Relaxed surfaces of Mg2PtNi3 (R-3m)

Miller indices refer to the conventional cell with roughly a = 4.8 Å, c = 37.6 Å. A slab's termination, or an adsorbate's site, needn't be the most stable one. Unless it was free, the lattice is the bulk crystal's, which may come from another functional.

A (10-11) slab (18 Mg, 27 Ni and 9 Pt atoms, net moment 11.4 μB), relaxed in r2SCAN with the first 20 atoms held:
54
Lattice="4.7895 0 0 -2.3948 12.5633 0 0 0 26.5207" pbc="T T F"
Mg 0 8.021 11.115
Ni 2.395 6.51 11.283
Mg 0 4.998 11.45
Mg 2.395 12.312 12.031
Ni 0 10.815 12.153
Ni 1.159 2.426 12.408
Ni 3.63 2.426 12.408
Mg 2.395 9.256 12.37
Pt 2.395 4.573 12.888
Pt 2.395 0.456 13.344
Ni -1.197 6.738 13.344
Ni 1.197 6.738 13.344
Pt 0 8.903 13.8
Mg 0 4.22 14.318
Ni -1.235 11.051 14.28
Ni 1.235 11.051 14.28
Ni 2.395 2.661 14.535
Mg 0 1.164 14.657
Mg 2.395 8.478 15.238
Ni 0 6.966 15.405
Ni 0 6.062 7.223
Mg 2.395 4.567 7.472
Mg 0 11.922 7.966
Ni 2.395 10.363 8.105
Mg 0 8.722 8.268
Ni 1.266 2.008 8.377
Ni 3.523 2.008 8.377
Pt 0 4.146 8.731
Pt 0 0.028 9.175
Ni -1.2 6.318 9.227
Ni 1.2 6.318 9.227
Pt 2.395 8.465 9.697
Ni -1.157 10.613 10.137
Ni 1.157 10.613 10.137
Mg 2.395 3.754 10.227
Ni 0 2.241 10.413
Mg 2.395 0.719 10.545
Mg 2.395 5.448 15.554
Mg 2.395 0.199 16.146
Ni 2.395 11.219 16.28
Mg 0 9.742 16.425
Ni 1.234 2.865 16.549
Ni 3.555 2.865 16.549
Pt 0 5.03 17.029
Ni -1.203 7.192 17.424
Ni 1.203 7.192 17.424
Pt 0 0.875 17.517
Pt 2.395 9.301 17.91
Ni -1.13 11.449 18.319
Ni 1.13 11.449 18.319
Mg 2.395 4.719 18.366
Ni 0 3.103 18.581
Mg 2.395 1.549 18.725
Mg 0 8.979 19.123

A (10-11) slab (18 Mg, 27 Ni and 9 Pt atoms, net moment 11.1 μB), relaxed in r2SCAN with the first 18 atoms held:
54
Lattice="4.7895 0 0 -2.3948 12.5633 0 0 0 26.1068" pbc="T T F"
Mg 2.395 12.312 11.283
Ni 0 10.815 11.404
Mg 2.395 9.256 11.621
Ni 1.159 2.426 11.66
Ni 3.63 2.426 11.66
Pt 2.395 4.573 12.14
Pt 2.395 0.456 12.595
Ni -1.197 6.738 12.595
Ni 1.197 6.738 12.595
Pt 0 8.903 13.051
Ni -1.235 11.051 13.531
Ni 1.235 11.051 13.531
Mg 0 4.22 13.57
Ni 2.395 2.661 13.786
Mg 0 1.164 13.908
Mg 2.395 8.478 14.489
Ni 0 6.966 14.657
Mg 2.395 5.455 14.824
Mg 0 11.936 7.229
Ni 2.395 10.367 7.355
Ni 1.246 2.014 7.646
Ni 3.544 2.014 7.646
Mg 0 8.768 7.578
Pt 0 4.173 8.138
Pt 0 0.016 8.435
Ni -1.176 6.302 8.534
Ni 1.176 6.302 8.534
Pt 2.395 8.438 8.91
Mg 2.395 3.858 9.301
Ni -1.161 10.601 9.395
Ni 1.161 10.601 9.395
Ni 0 2.236 9.669
Mg 2.395 0.757 9.797
Mg 0 8.008 10.388
Ni 2.395 6.49 10.532
Mg 0 4.981 10.71
Mg 2.395 0.186 15.399
Ni 2.395 11.223 15.535
Mg 0 9.707 15.727
Ni 1.235 2.849 15.807
Ni 3.554 2.849 15.807
Pt 0 5.013 16.235
Ni -1.189 7.178 16.721
Ni 1.189 7.178 16.721
Pt 0 0.892 16.791
Pt 2.395 9.322 17.224
Ni -1.13 11.463 17.567
Ni 1.13 11.463 17.567
Mg 2.395 4.634 17.66
Ni 0 3.15 17.876
Mg 2.395 1.513 17.993
Mg 0 8.971 18.516
Ni 2.395 7.258 18.713
Mg 0 5.917 18.847

A (0001) slab (6 Mg, 9 Ni and 3 Pt atoms, net moment 4.2 μB), relaxed in r2SCAN with the first 6 atoms held:
18
Lattice="4.7895 0 0 -2.3948 4.1479 0 0 0 25.2336" pbc="T T F"
Ni 1.235 0.713 11.28
Ni 3.554 0.713 11.28
Ni 2.395 2.721 11.28
Mg 0 2.765 12.854
Pt 0 0 13.362
Mg 2.395 1.383 13.943
Ni 0 1.398 7.204
Ni -1.184 3.449 7.204
Ni 1.184 3.449 7.204
Mg 2.395 1.383 8.494
Pt 0 0 9.233
Mg 0 2.765 9.73
Ni 0 1.385 15.457
Ni -1.195 3.455 15.457
Ni 1.195 3.455 15.457
Mg 2.395 1.383 16.948
Pt 0 2.765 17.564
Mg 0 0 17.961

A (01-12) slab (18 Mg, 27 Ni and 9 Pt atoms, net moment 11.3 μB), relaxed in r2SCAN with the first 24 atoms held:
54
Lattice="4.7895 0 0 0 12.7895 0 0 0 26.6906" pbc="T T F"
Ni 2.395 0.806 11.134
Mg 2.395 7.747 11.21
Ni 1.197 5.05 11.32
Ni 3.592 5.05 11.32
Mg 0 2.352 11.431
Ni 0 9.293 11.507
Mg 2.395 10.749 11.875
Pt 0 6.952 12.45
Mg 2.395 3.116 13.017
Ni 1.235 0.372 13.094
Ni 3.554 0.372 13.094
Ni 0 4.601 13.345
Pt 0 10.996 13.345
Ni 1.235 8.83 13.596
Ni 3.554 8.83 13.596
Mg 2.395 6.086 13.674
Pt 0 2.25 14.241
Mg 2.395 11.242 14.816
Ni 0 12.699 15.183
Mg 0 6.85 15.26
Ni 1.197 4.153 15.37
Ni 3.592 4.153 15.37
Mg 2.395 1.455 15.481
Ni 2.395 8.396 15.557
Mg 0 8.68 7.301
Ni 2.395 10.117 7.527
Mg 0 11.702 7.907
Pt 2.395 7.784 8.472
Mg 0 3.906 9.028
Ni 1.13 1.255 9.138
Ni 3.66 1.255 9.138
Pt 2.395 11.911 9.248
Ni 2.395 5.556 9.351
Ni 1.169 9.715 9.535
Ni 3.62 9.715 9.535
Mg 0 6.971 9.666
Pt 2.395 3.164 10.157
Mg 0 12.134 10.776
Mg 0 9.848 15.909
Pt 2.395 6.053 16.488
Mg 0 2.268 17.034
Ni 1.159 12.265 17.156
Ni 3.631 12.265 17.156
Ni 2.395 3.747 17.385
Pt 2.395 10.073 17.438
Ni 1.129 7.941 17.548
Ni 3.66 7.941 17.548
Mg 0 5.264 17.818
Pt 2.395 1.359 18.274
Mg 0 10.294 18.795
Ni 2.395 11.827 19.16
Ni 1.153 3.206 19.306
Ni 3.637 3.206 19.306
Mg 0 0.605 19.451

A (01-18) slab (24 Mg, 36 Ni and 12 Pt atoms, net moment 16.3 μB), relaxed in r2SCAN with the first 25 atoms held:
72
Lattice="4.7895 0 0 0 16.6815 0 0 0 26.5926" pbc="T T F"
Ni 0 6.276 11.146
Pt 0 8.78 11.459
Mg 2.395 15.058 11.478
Pt 2.395 2.93 11.817
Ni 0 11.271 11.817
Mg 2.395 7.483 12.157
Pt 0 13.761 12.176
Ni 0 16.265 12.488
Ni 1.159 4.945 12.65
Ni 3.63 4.945 12.65
Mg 2.395 12.409 12.826
Mg 0 2.431 13.223
Ni 1.197 9.895 13.37
Ni 3.592 9.895 13.37
Mg 2.395 0.678 13.517
Mg 0 7.382 13.914
Ni 1.235 14.846 14.09
Ni 3.554 14.846 14.09
Ni 2.395 3.526 14.251
Pt 2.395 6.03 14.564
Mg 0 12.307 14.583
Pt 0 0.179 14.922
Ni 2.395 8.52 14.922
Mg 0 4.733 15.262
Pt 2.395 11.01 15.281
Ni 1.155 15.391 7.283
Ni 3.635 15.391 7.283
Mg 2.395 6.285 7.499
Mg 0 12.932 7.771
Ni 1.22 3.706 7.967
Ni 3.569 3.706 7.967
Ni 2.395 9.065 8.157
Mg 0 1.174 8.251
Pt 2.395 11.469 8.426
Pt 0 5.663 8.722
Ni 2.395 13.984 8.724
Mg 0 10.126 8.958
Pt 2.395 16.524 9.064
Ni 2.395 2.329 9.372
Ni 1.229 7.691 9.539
Ni 3.561 7.691 9.539
Mg 0 15.201 9.737
Mg 2.395 5.171 10.152
Ni 1.189 12.652 10.269
Ni 3.601 12.652 10.269
Mg 0 3.411 10.402
Mg 2.395 10.12 10.798
Ni 1.158 0.91 10.974
Ni 3.631 0.91 10.974
Ni 2.395 13.499 15.576
Ni 1.228 2.209 15.776
Ni 3.561 2.209 15.776
Mg 0 9.66 15.949
Mg 2.395 16.365 16.308
Ni 1.201 7.115 16.476
Ni 3.589 7.115 16.476
Mg 0 14.621 16.582
Mg 2.395 4.586 17
Ni 1.163 12.107 17.197
Ni 3.626 12.107 17.197
Ni 0 0.802 17.369
Pt 0 3.353 17.652
Mg 2.395 9.716 17.782
Ni 0 5.747 17.968
Pt 2.395 14.135 18.002
Pt 0 8.295 18.346
Mg 2.395 1.888 18.358
Ni 0 10.713 18.571
Ni 1.175 16.095 18.76
Ni 3.614 16.095 18.76
Mg 2.395 6.999 18.874
Mg 0 13.505 19.228

A (10-17) slab (24 Mg, 36 Ni and 12 Pt atoms, net moment 15.2 μB), relaxed in r2SCAN with the first 27 atoms held:
72
Lattice="4.7895 0 0 -2.3948 15.7986 0 0 0 27.7531" pbc="T T F"
Ni 2.395 3.055 11.756
Pt 2.395 0.552 11.891
Ni -1.197 8.452 11.891
Ni 1.197 8.452 11.891
Ni 0 13.849 12.026
Mg 0 1.841 12.642
Pt 0 6.367 12.632
Mg 0 10.924 12.599
Mg 2.395 12.632 13.024
Ni 1.235 4.285 13.344
Ni 3.554 4.285 13.344
Ni 2.395 9.722 13.53
Ni -1.235 15.16 13.717
Ni 1.235 15.16 13.717
Mg 2.395 6.812 14.036
Mg 2.395 1.805 14.419
Pt 0 13.078 14.428
Mg 0 8.52 14.462
Ni 0 5.596 15.035
Pt 0 3.094 15.169
Ni -1.197 10.993 15.169
Ni 1.197 10.993 15.169
Ni 0 0.591 15.304
Mg 2.395 4.382 15.92
Pt 2.395 8.908 15.911
Mg 2.395 13.465 15.877
Mg 0 15.173 16.303
Ni -1.204 10.07 7.301
Ni 1.204 10.07 7.301
Mg 0 12.471 7.874
Pt 0 8.004 7.982
Mg 0 3.342 8.106
Ni 0 0.487 8.567
Ni 1.178 5.868 8.689
Ni 3.612 5.868 8.689
Pt 2.395 13.883 8.672
Ni 2.395 11.355 8.76
Mg 2.395 8.339 9.147
Mg 0 15.167 9.271
Pt 2.395 3.846 9.361
Mg 0 10.067 9.763
Ni 1.167 1.75 10.054
Ni 3.623 1.75 10.054
Ni 0 7.128 10.282
Ni -1.156 12.607 10.444
Ni 1.156 12.607 10.444
Mg 0 4.271 10.809
Pt 2.395 10.515 11.141
Mg 2.395 15.065 11.12
Mg 2.395 5.985 11.177
Ni 1.165 6.819 16.634
Ni 3.624 6.819 16.634
Ni 0 12.285 16.803
Ni 1.237 1.93 17.019
Ni 3.553 1.93 17.019
Mg 0 9.318 17.303
Mg 0 4.376 17.687
Mg 2.395 11.03 17.685
Pt 2.395 15.611 17.688
Ni 2.395 8.071 18.327
Pt 2.395 5.517 18.408
Ni -1.201 13.521 18.478
Ni 1.201 13.521 18.478
Ni 2.395 3.115 18.645
Mg 2.395 0.121 19.149
Pt 0 11.43 19.137
Mg 0 6.98 19.207
Mg 0 1.93 19.449
Ni -1.217 9.417 19.78
Ni 1.217 9.417 19.78
Ni 2.395 14.939 20.01
Mg 2.395 11.987 20.364

A (11-29) slab (30 Mg, 45 Ni and 15 Pt atoms, net moment 20.2 μB), relaxed in r2SCAN with the first 27 atoms held:
90
Lattice="8.2957 0 0 -1.3826 14.4063 0 0 0 24.6882" pbc="T T F"
Mg 4.148 4.091 10.537
Mg 5.53 8.919 10.552
Mg 4.148 13.723 10.553
Ni 1.383 0.635 11.311
Ni 0.044 5.455 11.322
Ni 1.339 10.221 11.301
Mg 5.53 1.953 12.07
Mg 4.148 6.756 12.071
Mg 5.53 11.584 12.086
Ni 3.457 0.038 12.349
Ni 7.604 0.038 12.349
Ni 2.052 4.877 12.327
Pt 6.913 7.241 12.349
Ni -0.669 9.642 12.306
Pt 2.765 12.025 12.339
Pt 2.765 2.456 12.36
Ni 6.2 4.839 12.393
Ni 3.478 9.605 12.372
Mg 0 2.897 12.613
Mg 1.383 7.725 12.628
Mg 0 12.529 12.629
Ni 4.192 4.261 13.398
Ni 5.487 9.026 13.377
Ni 4.148 13.847 13.387
Mg 1.383 0.759 14.146
Mg 0 5.562 14.146
Mg 1.383 10.39 14.161
Ni 1.357 3.03 7.364
Ni 0.049 7.842 7.354
Mg 5.419 4.369 7.975
Mg 4.262 9.199 7.962
Mg 5.471 14.111 8
Ni 2.033 7.231 8.225
Ni -0.626 12.03 8.224
Ni 3.417 2.38 8.264
Ni 7.69 2.411 8.252
Pt 2.766 4.792 8.283
Ni 6.281 7.212 8.274
Pt 6.939 9.596 8.282
Ni 3.401 11.992 8.255
Pt 2.758 14.34 8.316
Mg 1.43 0.538 8.411
Mg 0.048 5.324 8.414
Mg 1.361 10.115 8.432
Ni 5.491 11.468 9.11
Ni 5.531 1.841 9.169
Ni 4.208 6.667 9.16
Mg 1.383 3.16 10.017
Mg 0.016 7.955 10.015
Mg 1.373 12.763 10.012
Pt 6.902 3.662 10.247
Ni 6.21 6.073 10.238
Pt 2.795 8.451 10.247
Ni 3.485 10.852 10.205
Pt 6.906 13.252 10.235
Ni 7.596 1.238 10.278
Ni 3.449 1.263 10.295
Ni 2.067 6.054 10.327
Ni -0.675 10.844 10.309
Ni 6.204 3.636 14.389
Ni 3.469 8.43 14.369
Ni 2.064 13.203 14.408
Ni 6.228 13.246 14.438
Pt 6.922 1.235 14.45
Ni 2.048 3.631 14.493
Pt 2.734 6.031 14.459
Ni -0.676 8.406 14.459
Pt 6.904 10.812 14.472
Mg 4.152 1.72 14.682
Mg 5.514 6.516 14.679
Mg 4.145 11.323 14.687
Ni 0.042 3.013 15.583
Ni 1.343 7.85 15.556
Ni -0.015 12.628 15.56
Mg 4.097 13.953 16.247
Mg 4.172 4.364 16.267
Mg 5.48 9.134 16.259
Pt 2.787 0.134 16.393
Ni 2.132 2.486 16.442
Pt 6.888 4.879 16.417
Ni 7.56 7.257 16.414
Pt 2.792 9.735 16.385
Ni 2.094 12.058 16.419
Ni 6.16 2.44 16.472
Ni 3.521 7.267 16.469
Ni 6.125 12.069 16.469
Mg 0.06 0.406 16.689
Mg 1.272 5.285 16.732
Mg 0.11 10.072 16.714
Ni 5.494 6.646 17.343

A (10-14) slab (18 Mg, 27 Ni and 9 Pt atoms, net moment 11.2 μB), relaxed in r2SCAN with the first 18 atoms held:
54
Lattice="4.7895 0 0 0 13.6569 0 0 0 25.2492" pbc="T T F"
Mg 2.395 12.586 10.953
Mg 0 8.219 11.375
Ni 0 11.196 11.521
Mg 2.395 3.882 11.783
Pt 0 0 11.99
Ni 2.395 6.828 11.99
Mg 2.395 9.775 12.198
Ni 0 2.461 12.46
Mg 0 5.438 12.606
Mg 2.395 1.071 13.028
Ni 1.235 12.062 13.477
Ni 3.554 12.062 13.477
Pt 0 9.87 13.668
Ni 1.197 7.668 13.887
Ni 3.592 7.668 13.887
Pt 2.395 5.467 14.106
Ni 1.159 3.275 14.297
Ni 3.63 3.275 14.297
Mg 0 10.937 7.285
Mg 2.395 6.505 7.671
Ni 2.395 9.547 7.773
Mg 0 2.158 8.11
Ni 0 5.187 8.213
Pt 2.395 12.065 8.24
Mg 0 8.087 8.437
Ni 2.395 0.798 8.617
Mg 2.395 3.76 8.862
Mg 0 13.048 9.273
Ni 1.168 10.388 9.669
Ni 3.621 10.388 9.669
Pt 2.395 8.187 9.866
Ni 1.2 5.996 10.083
Ni 3.59 5.996 10.083
Pt 0 3.793 10.311
Ni 1.237 1.584 10.466
Ni 3.553 1.584 10.466
Mg 0 0.612 14.772
Mg 2.395 9.9 15.165
Ni 2.395 12.87 15.305
Mg 0 5.553 15.572
Pt 2.395 1.692 15.807
Ni 0 8.552 15.755
Mg 0 11.426 16.137
Ni 2.395 4.126 16.24
Mg 2.395 7.117 16.552
Mg 0 2.72 16.958
Ni 1.151 0.025 17.173
Ni 3.638 0.025 17.173
Pt 2.395 11.489 17.356
Ni 1.19 9.355 17.602
Ni 3.6 9.355 17.602
Pt 0 7.141 17.781
Ni 1.209 5.003 17.967
Ni 3.581 5.003 17.967

A (1 0 -1 10) slab (24 Mg, 36 Ni and 12 Pt atoms, net moment 15.8 μB), relaxed in r2SCAN with the first 29 atoms held:
72
Lattice="4.7895 0 0 0 18.6304 0 0 0 26.157" pbc="T T F"
Ni 1.197 4.858 11.037
Ni 3.592 4.858 11.037
Mg 0 7.417 11.298
Mg 2.395 9.173 11.416
Ni 1.235 11.783 11.653
Ni 3.554 11.783 11.653
Mg 0 14.312 11.915
Ni 2.395 18.152 11.854
Pt 0 2.937 12.133
Ni 2.395 6.398 12.427
Pt 2.395 15.713 12.427
Pt 0 9.859 12.72
Mg 0 17.113 12.939
Ni 2.395 13.273 12.999
Ni 1.235 1.012 13.2
Ni 3.554 1.012 13.2
Mg 2.395 3.622 13.437
Mg 0 5.378 13.555
Ni 1.197 7.937 13.817
Ni 3.592 7.937 13.817
Mg 2.395 10.495 14.078
Mg 0 12.251 14.197
Ni 1.159 14.861 14.434
Ni 3.63 14.861 14.434
Ni 0 2.6 14.634
Mg 2.395 17.39 14.695
Pt 2.395 6.015 14.913
Pt 0 0.161 15.207
Ni 0 9.476 15.207
Pt 0 3.777 7.313
Mg 0 17.804 8.216
Ni 1.181 1.774 8.353
Ni 3.609 1.774 8.353
Mg 2.395 4.264 8.491
Mg 0 6.105 8.656
Ni 1.185 8.681 9.007
Ni 3.604 8.681 9.007
Mg 2.395 11.187 9.144
Ni 0 15.058 9.187
Pt 2.395 18.527 9.352
Ni 0 3.279 9.699
Pt 0 12.707 9.681
Pt 2.395 6.738 9.889
Mg 2.395 14.085 10.066
Ni 0 10.225 10.22
Ni 1.168 16.581 10.407
Ni 3.622 16.581 10.407
Mg 0 0.548 10.719
Mg 2.395 2.286 10.799
Pt 2.395 12.945 15.503
Mg 2.395 1.545 15.755
Ni 0 16.321 15.843
Ni 1.161 4.091 15.979
Ni 3.629 4.091 15.979
Mg 0 6.668 16.214
Mg 2.395 8.419 16.287
Ni 1.199 11.014 16.626
Ni 3.591 11.014 16.626
Mg 0 13.519 16.842
Mg 2.395 15.451 16.952
Ni 1.215 17.917 17.17
Ni 3.575 17.917 17.17
Ni 2.395 5.642 17.426
Mg 0 1.781 17.59
Pt 0 9.072 17.655
Pt 2.395 3.16 17.948
Ni 2.395 12.668 17.894
Ni 2.395 0.801 18.427
Mg 0 4.685 18.496
Ni 1.216 7.199 18.636
Ni 3.574 7.199 18.636
Mg 2.395 9.822 18.758

A (01-15) slab (18 Mg, 27 Ni and 9 Pt atoms, net moment 12 μB), relaxed in r2SCAN with the first 23 atoms held:
54
Lattice="4.7895 0 0 2.3948 14.2729 0 0 0 25.5805" pbc="T T F"
Ni 1.235 2.08 10.789
Ni 3.554 2.08 10.789
Pt 4.79 4.228 11.163
Ni 3.592 11.364 11.163
Ni 5.987 11.364 11.163
Ni 1.235 6.376 11.537
Ni 3.554 6.376 11.537
Mg 2.395 13.982 11.822
Mg 2.395 9.029 12.241
Ni 2.395 1.107 12.546
Mg 2.395 4.047 12.643
Pt 4.79 12.868 12.786
Ni 4.79 10.36 12.977
Pt 4.79 7.851 13.169
Mg 4.79 2.4 13.311
Ni 4.79 5.339 13.409
Mg 2.395 11.69 13.714
Mg 2.395 6.737 14.132
Ni 1.159 0.071 14.418
Ni 3.63 0.071 14.418
Pt 2.395 2.219 14.792
Ni 3.592 9.355 14.792
Ni 5.987 9.355 14.792
Ni 1.183 4.09 7.265
Ni 3.606 4.09 7.265
Pt 2.395 6.183 7.664
Ni 3.638 8.343 8.016
Ni 5.941 8.343 8.016
Mg 2.395 1.808 8.201
Mg 4.79 10.917 8.652
Ni 4.79 3.081 8.929
Mg 4.79 6.037 8.88
Pt 4.79 0.548 9.217
Ni 2.395 12.43 9.428
Pt 2.395 9.91 9.51
Mg 2.395 4.426 9.71
Ni 2.395 7.391 9.82
Mg 4.79 13.718 10.092
Mg 4.79 8.703 10.502
Ni 1.159 4.378 15.186
Ni 3.631 4.378 15.186
Mg 4.79 11.964 15.415
Mg 4.79 7.031 15.843
Ni 2.395 13.377 16.173
Mg 4.79 2.058 16.257
Pt 2.395 10.956 16.326
Ni 2.395 8.425 16.612
Mg 2.395 0.353 16.829
Pt 2.395 5.837 16.807
Ni 2.395 3.321 16.995
Mg 4.79 9.631 17.311
Mg 4.79 4.799 17.73
Ni 3.637 7.34 18.294
Ni 5.942 7.34 18.294

A (11-20) slab (30 Mg, 45 Ni and 15 Pt atoms, net moment 19.7 μB), relaxed in r2SCAN with the first 24 atoms held:
90
Lattice="8.2957 0 0 2.7652 12.487 0 0 0 26.3698" pbc="T T F"
Ni 4.861 2.06 11.95
Ni 6.2 10.427 11.95
Ni 0.713 2.06 12.025
Ni 3.457 6.244 11.987
Ni 7.604 6.244 11.987
Ni 10.348 10.427 12.025
Pt 4.148 0 13.185
Mg 6.913 0.559 13.185
Ni 2.721 2.06 13.185
Mg 6.913 3.634 13.185
Pt 4.148 4.142 13.185
Mg 1.383 4.723 13.185
Ni 5.53 6.244 13.185
Mg 9.678 7.764 13.185
Pt 6.913 8.345 13.185
Mg 4.148 8.853 13.185
Ni 8.34 10.427 13.185
Mg 4.148 11.928 13.185
Ni 0.713 2.06 14.344
Ni 10.348 10.427 14.344
Ni 4.861 2.06 14.42
Ni 3.457 6.244 14.382
Ni 7.604 6.244 14.382
Ni 6.2 10.427 14.42
Ni 4.833 2.106 7.332
Ni 6.228 10.381 7.332
Pt 4.148 0 8.425
Mg 6.826 0.524 8.42
Mg 4.235 11.963 8.42
Ni 2.729 2.074 8.518
Mg 6.833 3.655 8.465
Pt 4.145 4.191 8.535
Mg 1.49 4.652 8.507
Ni 5.53 6.244 8.54
Mg 9.571 7.835 8.507
Pt 6.916 8.296 8.535
Mg 4.228 8.832 8.465
Ni 8.332 10.413 8.518
Ni 0.662 2.067 9.476
Ni 7.631 6.155 9.522
Ni 3.43 6.332 9.522
Ni 10.399 10.42 9.476
Ni 4.858 2.076 9.645
Ni 6.203 10.411 9.645
Pt 0 0 10.745
Mg 2.768 0.56 10.801
Ni 6.871 2.057 10.802
Mg 2.775 3.606 10.84
Pt 8.306 4.129 10.798
Mg 5.523 4.739 10.83
Ni 1.383 6.244 10.756
Mg 5.538 7.748 10.83
Pt 2.755 8.358 10.798
Mg 8.286 8.881 10.84
Ni 4.19 10.43 10.802
Mg 8.293 11.927 10.801
Ni 1.383 6.244 15.55
Pt 0 0 15.626
Mg 2.768 0.57 15.566
Ni 6.868 2.064 15.583
Mg 2.754 3.64 15.574
Pt 8.307 4.127 15.571
Mg 5.511 4.737 15.572
Mg 5.55 7.75 15.572
Pt 2.754 8.36 15.571
Mg 8.307 8.847 15.574
Ni 4.193 10.423 15.583
Mg 8.293 11.917 15.566
Ni 4.862 2.105 16.727
Ni 6.199 10.382 16.727
Ni 7.615 6.163 16.781
Ni 3.446 6.324 16.781
Ni 0.667 2.07 16.889
Ni 10.394 10.417 16.889
Pt 4.148 0 17.929
Mg 6.828 0.537 17.942
Ni 2.729 2.064 17.853
Pt 4.091 4.188 17.933
Pt 6.97 8.299 17.933
Ni 8.332 10.424 17.853
Mg 4.233 11.95 17.942
Mg 6.828 3.705 17.983
Mg 1.41 4.689 17.998
Ni 5.53 6.244 17.973
Mg 9.651 7.798 17.998
Mg 4.233 8.782 17.983
Ni 4.84 2.082 19.046
Ni 6.221 10.405 19.046
Ni 7.679 6.202 19.06
Ni 3.382 6.286 19.06

A (0 1 -1 11) slab (24 Mg, 36 Ni and 12 Pt atoms, net moment 18.1 μB), relaxed in r2SCAN with the first 27 atoms held:
72
Lattice="4.7895 0 0 2.3948 19.6783 0 0 0 25.1175" pbc="T T F"
Mg 2.395 1.237 10.98
Ni 3.554 18.331 11.066
Ni 6.025 18.331 11.066
Ni 4.79 5.03 11.243
Mg 4.79 13.981 11.25
Mg 2.395 15.758 11.236
Ni 3.63 11.408 11.419
Ni 5.949 11.408 11.419
Mg 2.395 8.824 11.505
Pt 4.79 7.433 11.99
Mg 2.395 5.995 12.418
Ni 4.79 16.677 12.424
Ni 1.197 3.428 12.559
Ni 3.592 3.428 12.559
Pt 2.395 13.267 12.559
Mg 4.79 0.86 12.699
Ni 4.79 9.856 12.693
Pt 4.79 19.101 13.128
Mg 2.395 17.71 13.612
Ni 3.63 15.125 13.698
Ni 5.949 15.125 13.698
Ni 2.395 1.825 13.875
Mg 2.395 10.775 13.882
Mg 4.79 12.553 13.868
Mg 4.79 5.618 14.137
Ni 1.235 8.202 14.051
Ni 3.554 8.202 14.051
Ni 2.395 3.437 7.374
Ni 3.634 9.82 7.421
Ni 5.945 9.82 7.421
Pt 2.395 19.508 7.42
Mg 4.79 7.323 7.51
Pt 2.395 5.781 7.936
Mg 4.79 4.37 8.258
Ni 1.21 1.806 8.412
Ni 3.58 1.806 8.412
Mg 4.79 18.997 8.523
Ni 2.395 8.216 8.638
Mg 2.395 17.138 8.602
Mg 4.79 12.095 8.762
Ni 3.577 14.627 8.897
Ni 6.003 14.627 8.897
Pt 2.395 10.664 9.357
Ni 4.79 0.201 9.835
Mg 4.79 9.249 9.814
Ni 1.188 6.648 9.936
Ni 3.602 6.648 9.936
Pt 4.79 16.509 9.872
Mg 2.395 4.061 10.057
Ni 2.395 13.056 10.056
Pt 4.79 2.643 10.494
Pt 2.395 4.241 14.597
Mg 4.79 2.798 15.073
Ni 2.395 13.503 15.076
Ni 1.2 0.192 15.185
Ni 3.59 0.192 15.185
Pt 4.79 10.013 15.275
Mg 4.79 17.29 15.3
Ni 2.395 6.697 15.416
Pt 2.395 15.971 15.735
Ni 3.574 11.921 16.222
Ni 6.005 11.921 16.222
Mg 4.79 14.429 16.222
Mg 4.79 7.435 16.397
Mg 2.395 9.386 16.366
Ni 2.395 18.282 16.442
Ni 1.181 5.015 16.605
Ni 3.609 5.015 16.605
Mg 2.395 2.547 16.881
Pt 4.79 1.064 17.211
Mg 4.79 19.373 17.536
Ni 4.79 3.428 17.761

A (11-26) slab (30 Mg, 45 Ni and 15 Pt atoms, net moment 19.8 μB), relaxed in r2SCAN with the first 34 atoms held:
90
Lattice="8.2957 0 0 2.7652 13.3741 0 0 0 26.2375" pbc="T T F"
Mg 4.148 3.978 11.068
Ni 3.457 1.112 11.252
Ni 7.604 1.112 11.252
Mg 5.53 11.621 11.435
Ni 8.34 5.447 11.632
Pt 2.765 12.095 11.617
Mg 8.296 12.638 11.825
Ni 3.478 9.709 12.025
Ni 7.626 9.737 11.954
Mg 4.148 6.849 12.17
Ni 1.383 0.684 12.37
Pt 6.913 7.371 12.37
Mg 9.678 7.892 12.57
Ni 2.052 5.032 12.714
Ni 6.2 5.005 12.785
Mg 5.53 2.104 12.914
Pt 2.765 2.646 13.122
Ni 5.487 9.294 13.107
Mg 8.296 3.12 13.304
Ni 3.457 0.255 13.488
Ni 7.604 0.255 13.488
Mg 9.678 10.763 13.671
Ni 4.192 4.59 13.868
Pt 6.913 11.238 13.853
Mg 4.148 11.78 14.061
Ni 3.478 8.879 14.19
Ni 7.626 8.852 14.261
Mg 8.296 5.991 14.406
Pt 2.765 6.513 14.606
Ni 8.296 13.2 14.606
Mg 5.53 7.035 14.806
Ni 2.052 4.147 15.021
Ni 6.2 4.174 14.95
Mg 1.383 1.246 15.15
Ni 8.331 7.163 7.352
Ni 7.602 11.359 7.632
Mg 4.268 8.478 7.794
Pt 6.888 9.008 8.012
Mg 9.6 9.572 8.147
Ni 2.011 6.709 8.305
Ni 6.268 6.653 8.358
Mg 5.419 3.885 8.498
Ni 5.496 10.958 8.738
Pt 2.724 4.284 8.776
Mg 8.35 4.868 8.787
Ni 3.443 2.005 9.108
Ni 7.698 1.986 9.056
Mg 9.601 12.587 9.198
Ni 4.183 6.243 9.327
Pt 6.875 12.961 9.402
Mg 1.428 0.096 9.52
Ni 3.444 10.64 9.66
Ni 7.638 10.59 9.811
Ni 5.55 1.557 10.045
Mg 8.303 7.682 9.97
Pt 2.802 8.25 10.086
Mg 5.541 8.754 10.374
Ni 6.205 5.875 10.476
Ni 2.057 5.883 10.563
Mg 1.39 2.955 10.694
Pt 6.93 3.507 10.845
Ni 9.647 10.149 10.872
Ni 9.641 8.44 15.344
Pt 6.91 1.775 15.379
Mg 4.159 2.296 15.531
Ni 6.23 12.749 15.706
Ni 10.374 12.785 15.72
Mg 5.537 9.892 15.85
Pt 2.787 10.38 16.119
Ni 8.328 3.712 16.201
Mg 8.283 10.958 16.256
Ni 7.628 8.016 16.411
Ni 3.432 7.967 16.548
Mg 4.17 5.162 16.721
Pt 6.854 5.653 16.832
Ni 4.146 12.382 16.887
Ni 2.121 3.327 17.126
Mg 1.287 6.075 17.06
Ni 6.147 3.273 17.188
Pt 2.775 1.012 17.446
Mg 5.49 0.404 17.459
Ni 5.482 7.654 17.474
Mg 8.35 1.286 17.725
Ni 10.288 11.926 17.895
Ni 6.269 12.011 17.903
Mg 9.589 9.068 18.064
Pt 6.87 9.616 18.208
Mg 4.26 10.17 18.414
Ni 7.585 7.241 18.583
Ni 8.326 11.462 18.864
